Relaxed structures: In0.25Ga0.75As/In0.0625Al0.8125Ga0.125As on InP(001)

Each layer is strained to the substrate's lattice, and an alloy is one quasirandom cell.

A superlattice of the two layers (Al19As48Ga20In9), relaxed in r2SCAN:
96
Lattice="8.3226 0 0 0 8.3226 0 0 0 33.3981" pbc="T T T"
Ga 4.212 0.004 0.699
In 8.281 0.007 0.677
Ga 4.198 4.156 0.734
Ga 8.277 4.158 0.681
As 2.177 0.002 2.041
As 2.063 4.161 1.98
As 6.158 0.011 2.217
As 6.249 4.151 2.154
Ga 6.23 6.231 3.54
In 2.091 2.098 3.566
Ga 6.229 2.093 3.588
In 2.09 6.227 3.562
As 8.232 2.079 5.032
As 4.272 6.231 5.011
As 8.211 6.245 4.992
As 4.25 2.091 5.052
Ga 4.213 4.18 6.373
Ga 8.266 4.18 6.369
Ga 4.215 8.304 6.377
Ga 8.268 8.305 6.373
As 2.089 4.252 7.646
As 2.078 8.232 7.664
As 6.245 0 7.803
As 6.228 4.162 7.785
In 2.097 2.091 9.132
Ga 6.231 2.093 9.148
Ga 2.094 6.23 9.11
Ga 6.233 6.231 9.139
As 8.315 6.159 10.462
As 4.175 6.253 10.52
As 4.269 2.069 10.61
As 8.219 2.167 10.553
Ga 4.206 4.182 11.899
Ga 8.265 4.186 11.935
Ga 4.22 8.302 11.956
In 8.271 8.299 11.972
As 2.094 4.165 13.169
As 2.188 0 13.307
As 6.208 4.189 13.373
As 6.142 8.304 13.506
In 2.123 2.128 14.791
Ga 6.193 2.124 14.795
In 2.124 6.197 14.796
Ga 6.192 6.205 14.836
As 8.223 2.188 16.184
As 8.232 6.138 16.201
As 4.257 2.103 16.327
As 4.247 6.221 16.344
In 8.291 0.005 17.63
Al 8.282 4.16 17.645
Al 4.199 0.002 17.659
Al 4.194 4.159 17.697
As 2.066 4.158 18.996
As 2.172 0.004 19.06
As 6.154 0.003 19.133
As 6.251 4.157 19.071
Al 2.091 2.091 20.393
Al 6.231 2.09 20.445
Al 2.091 6.232 20.384
Ga 6.231 6.231 20.44
As 0.012 2.079 21.757
As 4.149 2.09 21.779
As 0.013 6.243 21.76
As 4.145 6.232 21.782
Ga 0.005 -0.001 23.127
Al 4.156 0.001 23.125
Al 0.005 4.16 23.122
Al 4.157 4.16 23.123
As 6.242 -0.001 24.488
As 2.091 4.162 24.471
As 6.232 4.161 24.463
As 2.082 8.322 24.496
Al 2.092 2.092 25.83
Al 6.232 2.091 25.83
Al 2.092 6.23 25.83
Al 6.232 6.23 25.829
As 0.003 2.172 27.143
As 0.004 6.15 27.141
As 4.16 2.068 27.208
As 4.159 6.252 27.206
Al 4.156 4.162 28.547
Al 0.008 4.163 28.584
In 0.01 8.32 28.609
Al 4.156 8.319 28.597
As 2.106 4.161 29.941
As 6.22 4.155 29.903
As 6.141 8.32 30.041
As 2.187 8.32 30.079
Al 6.209 2.117 31.317
Ga 6.204 6.196 31.319
Al 2.121 2.119 31.359
Al 2.117 6.201 31.362
As 8.304 2.18 32.611
As 8.3 6.145 32.626
As 4.189 2.103 32.74
As 4.187 6.217 32.752
